Relaxed structures from a DFT study of the reaction BH3(g) + H* → BH2* + H2(g) (exchange with a surface group; the two bonds swap partners) at a surface Si atom on H-covered Si(001)-2×1, strained by +1.5% in its plane

They can include metastable forms and reference structures, such as a clean host or a free molecule. Learned potentials proposed many of the starting structures, and made any amorphous part.

A slab (BH51Si112), relaxed in r2SCAN+rVV10 with the first 64 atoms held:
164
Lattice="15.6054 0 0 0 15.6054 0 0 0 25" pbc="T T F"
H 1.951 0.807 6
H 5.852 0.807 6
H 9.753 0.807 6
H 13.655 0.807 6
H 1.951 3.094 6
H 5.852 3.094 6
H 9.753 3.094 6
H 13.655 3.094 6
H 1.951 4.708 6
H 5.852 4.708 6
H 9.753 4.708 6
H 13.655 4.708 6
H 1.951 6.996 6
H 5.852 6.996 6
H 9.753 6.996 6
H 13.655 6.996 6
H 1.951 8.61 6
H 5.852 8.61 6
H 9.753 8.61 6
H 13.655 8.61 6
H 1.951 10.897 6
H 5.852 10.897 6
H 9.753 10.897 6
H 13.655 10.897 6
H 1.951 12.511 6
H 5.852 12.511 6
H 9.753 12.511 6
H 13.655 12.511 6
H 1.951 14.798 6
H 5.852 14.798 6
H 9.753 14.798 6
H 13.655 14.798 6
Si 1.951 1.951 6.955
Si 5.852 1.951 6.955
Si 9.753 1.951 6.955
Si 13.655 1.951 6.955
Si 1.951 5.852 6.955
Si 5.852 5.852 6.955
Si 9.753 5.852 6.955
Si 13.655 5.852 6.955
Si 1.951 9.753 6.955
Si 5.852 9.753 6.955
Si 9.753 9.753 6.955
Si 13.655 9.753 6.955
Si 1.951 13.655 6.955
Si 5.852 13.655 6.955
Si 9.753 13.655 6.955
Si 13.655 13.655 6.955
Si 0 1.951 8.3
Si 3.901 1.951 8.3
Si 7.803 1.951 8.3
Si 11.704 1.951 8.3
Si 0 5.852 8.3
Si 3.901 5.852 8.3
Si 7.803 5.852 8.3
Si 11.704 5.852 8.3
Si 0 9.753 8.3
Si 3.901 9.753 8.3
Si 7.803 9.753 8.3
Si 11.704 9.753 8.3
Si 0 13.655 8.3
Si 3.901 13.655 8.3
Si 7.803 13.655 8.3
Si 11.704 13.655 8.3
Si 3.934 0 9.643
Si 7.77 0 9.643
Si 11.738 0 9.642
Si 15.573 0 9.642
Si 3.932 3.901 9.641
Si 7.768 3.901 9.642
Si 11.739 3.901 9.641
Si 15.572 3.902 9.643
Si 3.933 7.803 9.642
Si 7.769 7.803 9.643
Si 11.739 7.803 9.642
Si 15.573 7.803 9.643
Si 3.932 11.705 9.641
Si 7.769 11.704 9.642
Si 11.739 11.705 9.641
Si 15.572 11.704 9.643
Si 1.951 0 10.897
Si 9.754 0 10.896
Si 1.95 3.902 10.898
Si 9.755 3.898 10.892
Si 1.951 7.803 10.899
Si 9.755 7.803 10.894
Si 1.95 11.703 10.898
Si 9.755 11.707 10.892
Si 5.852 0 11.074
Si 13.655 0 11.074
Si 5.849 3.899 11.071
Si 13.655 3.902 11.076
Si 5.851 7.803 11.074
Si 13.655 7.803 11.076
Si 5.849 11.706 11.072
Si 13.655 11.703 11.076
Si 1.951 1.951 12.194
Si 9.754 1.951 12.194
Si 9.764 5.85 12.187
Si 1.952 5.853 12.197
Si 1.952 9.753 12.197
Si 9.764 9.756 12.187
Si 1.951 13.655 12.194
Si 9.755 13.655 12.194
Si 5.85 1.951 12.465
Si 13.656 1.951 12.465
Si 5.842 5.849 12.461
Si 13.655 5.853 12.468
Si 5.842 9.756 12.461
Si 13.656 9.753 12.468
Si 5.85 13.655 12.465
Si 13.656 13.655 12.465
Si 7.922 1.95 13.68
Si 0.12 1.951 13.683
Si 3.781 1.951 13.684
Si 11.586 1.951 13.682
Si 7.921 5.823 13.656
Si 0.12 5.853 13.684
Si 3.78 5.853 13.691
Si 11.584 5.855 13.687
Si 0.12 9.753 13.684
Si 3.78 9.752 13.691
Si 7.921 9.783 13.656
Si 11.584 9.751 13.687
Si 0.12 13.654 13.683
Si 3.781 13.654 13.684
Si 7.922 13.656 13.68
Si 11.586 13.655 13.682
Si 8.474 7.803 14.811
Si 0.743 0 14.88
Si 3.158 0 14.88
Si 8.546 0 14.879
Si 10.961 0 14.879
Si 0.743 3.901 14.881
Si 3.159 3.9 14.884
Si 8.549 3.895 14.885
Si 10.963 3.901 14.881
Si 0.743 7.803 14.882
Si 3.158 7.803 14.891
Si 10.922 7.803 14.87
Si 0.743 11.704 14.881
Si 3.159 11.705 14.884
Si 8.549 11.71 14.885
Si 10.963 11.705 14.881
H 6.53 7.799 15.56
H 0.229 0 16.282
H 3.672 0 16.282
H 8.031 0 16.281
H 11.475 0 16.281
H 0.227 3.9 16.282
H 3.672 3.898 16.286
H 8.026 3.905 16.282
H 11.476 3.901 16.283
H 0.223 7.802 16.282
H 3.666 7.803 16.294
H 11.398 7.803 16.287
H 0.227 11.705 16.282
H 3.672 11.708 16.286
H 8.026 11.701 16.282
H 11.476 11.705 16.283
H 8.434 7.794 16.449
B 7.137 7.814 16.619
H 7.004 6.78 17.208
H 7.017 8.867 17.177

A slab (BH51Si112), relaxed in r2SCAN+rVV10 with the first 64 atoms held:
164
Lattice="15.6054 0 0 0 15.6054 0 0 0 25" pbc="T T F"
H 1.951 0.807 6
H 5.852 0.807 6
H 9.753 0.807 6
H 13.655 0.807 6
H 1.951 3.094 6
H 5.852 3.094 6
H 9.753 3.094 6
H 13.655 3.094 6
H 1.951 4.708 6
H 5.852 4.708 6
H 9.753 4.708 6
H 13.655 4.708 6
H 1.951 6.996 6
H 5.852 6.996 6
H 9.753 6.996 6
H 13.655 6.996 6
H 1.951 8.61 6
H 5.852 8.61 6
H 9.753 8.61 6
H 13.655 8.61 6
H 1.951 10.897 6
H 5.852 10.897 6
H 9.753 10.897 6
H 13.655 10.897 6
H 1.951 12.511 6
H 5.852 12.511 6
H 9.753 12.511 6
H 13.655 12.511 6
H 1.951 14.798 6
H 5.852 14.798 6
H 9.753 14.798 6
H 13.655 14.798 6
Si 1.951 1.951 6.955
Si 5.852 1.951 6.955
Si 9.753 1.951 6.955
Si 13.655 1.951 6.955
Si 1.951 5.852 6.955
Si 5.852 5.852 6.955
Si 9.753 5.852 6.955
Si 13.655 5.852 6.955
Si 1.951 9.753 6.955
Si 5.852 9.753 6.955
Si 9.753 9.753 6.955
Si 13.655 9.753 6.955
Si 1.951 13.655 6.955
Si 5.852 13.655 6.955
Si 9.753 13.655 6.955
Si 13.655 13.655 6.955
Si 0 1.951 8.3
Si 3.901 1.951 8.3
Si 7.803 1.951 8.3
Si 11.704 1.951 8.3
Si 0 5.852 8.3
Si 3.901 5.852 8.3
Si 7.803 5.852 8.3
Si 11.704 5.852 8.3
Si 0 9.753 8.3
Si 3.901 9.753 8.3
Si 7.803 9.753 8.3
Si 11.704 9.753 8.3
Si 0 13.655 8.3
Si 3.901 13.655 8.3
Si 7.803 13.655 8.3
Si 11.704 13.655 8.3
Si 3.934 0 9.642
Si 7.769 0 9.642
Si 11.738 0 9.642
Si 15.572 0 9.643
Si 3.934 3.901 9.642
Si 7.769 3.902 9.643
Si 11.737 3.901 9.642
Si 15.574 3.901 9.642
Si 3.933 7.803 9.641
Si 7.769 7.803 9.642
Si 11.739 7.803 9.641
Si 15.573 7.803 9.643
Si 3.933 11.704 9.642
Si 7.769 11.704 9.643
Si 11.737 11.704 9.643
Si 15.572 11.704 9.643
Si 1.95 0 10.897
Si 9.754 0.001 10.896
Si 1.951 3.901 10.897
Si 9.753 3.903 10.896
Si 1.951 7.803 10.898
Si 9.755 7.803 10.892
Si 1.95 11.704 10.898
Si 9.753 11.704 10.898
Si 5.851 0.001 11.073
Si 13.655 -0.001 11.075
Si 5.852 3.902 11.074
Si 13.657 3.899 11.072
Si 5.85 7.801 11.071
Si 13.656 7.803 11.075
Si 5.85 11.705 11.073
Si 13.654 11.704 11.076
Si 1.951 1.95 12.193
Si 9.753 1.952 12.194
Si 1.954 5.852 12.194
Si 9.758 5.857 12.191
Si 9.753 9.749 12.194
Si 1.95 9.753 12.196
Si 1.95 13.654 12.194
Si 9.754 13.656 12.192
Si 5.852 1.952 12.464
Si 13.656 1.95 12.465
Si 13.662 5.85 12.46
Si 5.853 5.853 12.463
Si 5.841 9.751 12.46
Si 13.655 9.753 12.467
Si 5.85 13.656 12.463
Si 13.654 13.654 12.466
Si 11.585 1.948 13.681
Si 0.12 1.95 13.682
Si 3.782 1.951 13.682
Si 7.921 1.956 13.682
Si 11.594 5.843 13.676
Si 0.123 5.851 13.682
Si 3.784 5.853 13.684
Si 7.926 5.867 13.676
Si 0.12 9.753 13.684
Si 3.779 9.752 13.688
Si 7.908 9.773 13.673
Si 11.582 9.753 13.687
Si 0.119 13.654 13.683
Si 3.781 13.654 13.683
Si 7.921 13.661 13.677
Si 11.583 13.653 13.683
Si 0.744 0 14.88
Si 3.159 0 14.88
Si 8.544 0.004 14.879
Si 10.959 -0.001 14.88
Si 0.745 3.901 14.88
Si 3.16 3.901 14.88
Si 8.547 3.913 14.873
Si 10.961 3.899 14.878
Si 0.744 7.802 14.881
Si 3.16 7.801 14.885
Si 8.573 7.84 14.871
Si 10.984 7.787 14.88
Si 0.744 11.704 14.881
Si 3.159 11.705 14.883
Si 8.538 11.715 14.882
Si 10.953 11.704 14.884
H 7.871 7.255 16.237
H 0.23 0 16.282
H 3.673 0.001 16.282
H 8.029 0 16.28
H 11.473 0.001 16.282
H 0.23 3.901 16.281
H 3.674 3.901 16.282
H 8.033 3.919 16.276
H 11.474 3.904 16.28
H 0.227 7.8 16.281
H 3.673 7.801 16.287
H 11.469 7.792 16.291
H 0.229 11.704 16.282
H 3.673 11.705 16.285
H 8.015 11.717 16.278
H 11.466 11.703 16.286
H 8.798 9.097 16.6
H 6.797 8.831 16.815
B 7.891 8.355 16.931
H 8.193 7.781 17.941

A slab (BH49Si112), relaxed in r2SCAN+rVV10 with the first 64 atoms held:
162
Lattice="15.6054 0 0 0 15.6054 0 0 0 25" pbc="T T F"
H 1.951 0.807 6
H 5.852 0.807 6
H 9.753 0.807 6
H 13.655 0.807 6
H 1.951 3.094 6
H 5.852 3.094 6
H 9.753 3.094 6
H 13.655 3.094 6
H 1.951 4.708 6
H 5.852 4.708 6
H 9.753 4.708 6
H 13.655 4.708 6
H 1.951 6.996 6
H 5.852 6.996 6
H 9.753 6.996 6
H 13.655 6.996 6
H 1.951 8.61 6
H 5.852 8.61 6
H 9.753 8.61 6
H 13.655 8.61 6
H 1.951 10.897 6
H 5.852 10.897 6
H 9.753 10.897 6
H 13.655 10.897 6
H 1.951 12.511 6
H 5.852 12.511 6
H 9.753 12.511 6
H 13.655 12.511 6
H 1.951 14.798 6
H 5.852 14.798 6
H 9.753 14.798 6
H 13.655 14.798 6
Si 1.951 1.951 6.955
Si 5.852 1.951 6.955
Si 9.753 1.951 6.955
Si 13.655 1.951 6.955
Si 1.951 5.852 6.955
Si 5.852 5.852 6.955
Si 9.753 5.852 6.955
Si 13.655 5.852 6.955
Si 1.951 9.753 6.955
Si 5.852 9.753 6.955
Si 9.753 9.753 6.955
Si 13.655 9.753 6.955
Si 1.951 13.655 6.955
Si 5.852 13.655 6.955
Si 9.753 13.655 6.955
Si 13.655 13.655 6.955
Si 0 1.951 8.3
Si 3.901 1.951 8.3
Si 7.803 1.951 8.3
Si 11.704 1.951 8.3
Si 0 5.852 8.3
Si 3.901 5.852 8.3
Si 7.803 5.852 8.3
Si 11.704 5.852 8.3
Si 0 9.753 8.3
Si 3.901 9.753 8.3
Si 7.803 9.753 8.3
Si 11.704 9.753 8.3
Si 0 13.655 8.3
Si 3.901 13.655 8.3
Si 7.803 13.655 8.3
Si 11.704 13.655 8.3
Si 3.933 -0.001 9.639
Si 7.77 -0.001 9.64
Si 15.575 0 9.641
Si 3.931 3.902 9.642
Si 7.769 3.904 9.647
Si 15.57 3.902 9.642
Si 3.933 7.801 9.643
Si 7.769 7.801 9.645
Si 11.731 7.797 9.649
Si 15.571 7.802 9.643
Si 3.935 11.704 9.64
Si 7.772 11.704 9.641
Si 11.746 11.707 9.635
Si 15.578 11.705 9.64
Si 11.744 15.603 9.637
Si 11.726 3.908 9.652
Si 1.952 0 10.896
Si 9.76 -0.001 10.883
Si 1.948 3.901 10.897
Si 9.74 3.925 10.924
Si 1.95 7.801 10.898
Si 9.747 7.798 10.912
Si 1.954 11.703 10.897
Si 9.764 11.714 10.882
Si 13.658 0 11.072
Si 5.848 3.901 11.073
Si 13.651 3.901 11.074
Si 5.85 7.794 11.074
Si 13.653 7.8 11.075
Si 5.852 11.702 11.07
Si 13.662 11.708 11.068
Si 5.85 15.6 11.067
Si 9.763 1.945 12.176
Si 1.952 1.95 12.194
Si 1.949 5.851 12.196
Si 1.955 9.752 12.194
Si 9.771 9.768 12.173
Si 1.953 13.654 12.193
Si 9.759 13.658 12.185
Si 9.73 5.873 12.262
Si 5.847 1.944 12.453
Si 13.658 1.949 12.462
Si 5.845 5.846 12.472
Si 13.654 5.848 12.468
Si 5.842 9.748 12.455
Si 13.666 9.759 12.454
Si 5.852 13.652 12.461
Si 13.66 13.655 12.461
Si 7.926 1.917 13.642
Si 7.929 9.774 13.63
Si 0.121 1.95 13.682
Si 3.783 1.95 13.682
Si 11.587 1.947 13.675
Si 0.118 5.85 13.684
Si 3.778 5.852 13.687
Si 11.591 5.851 13.704
Si 3.782 9.749 13.689
Si 0.123 9.754 13.679
Si 11.602 9.768 13.666
Si 7.926 13.649 13.671
Si 0.122 13.654 13.681
Si 3.784 13.654 13.681
Si 11.589 13.658 13.675
Si 7.87 5.825 13.763
Si 0.745 -0.001 14.879
Si 3.16 -0.001 14.879
Si 10.962 -0.001 14.874
Si 8.541 3.829 14.877
Si 0.744 3.899 14.881
Si 3.16 3.899 14.883
Si 10.958 3.889 14.884
Si 0.74 7.803 14.878
Si 3.154 7.8 14.887
Si 11.013 7.826 14.886
Si 8.62 7.94 14.922
Si 0.745 11.704 14.878
Si 3.16 11.704 14.88
Si 8.553 11.701 14.864
Si 10.967 11.709 14.871
Si 8.548 15.595 14.868
H 6.289 6.917 15.83
B 7.477 6.781 15.936
H 3.674 -0.001 16.281
H 8.025 0.003 16.267
H 11.475 -0.001 16.276
H 8.038 3.705 16.271
H 0.229 3.897 16.282
H 3.674 3.898 16.284
H 11.464 3.872 16.289
H 0.221 7.806 16.279
H 3.656 7.803 16.292
H 11.542 7.845 16.282
H 0.23 11.703 16.28
H 3.673 11.706 16.283
H 8.03 11.686 16.263
H 11.478 11.706 16.274
H 0.231 15.603 16.281
H 7.931 6.006 16.718
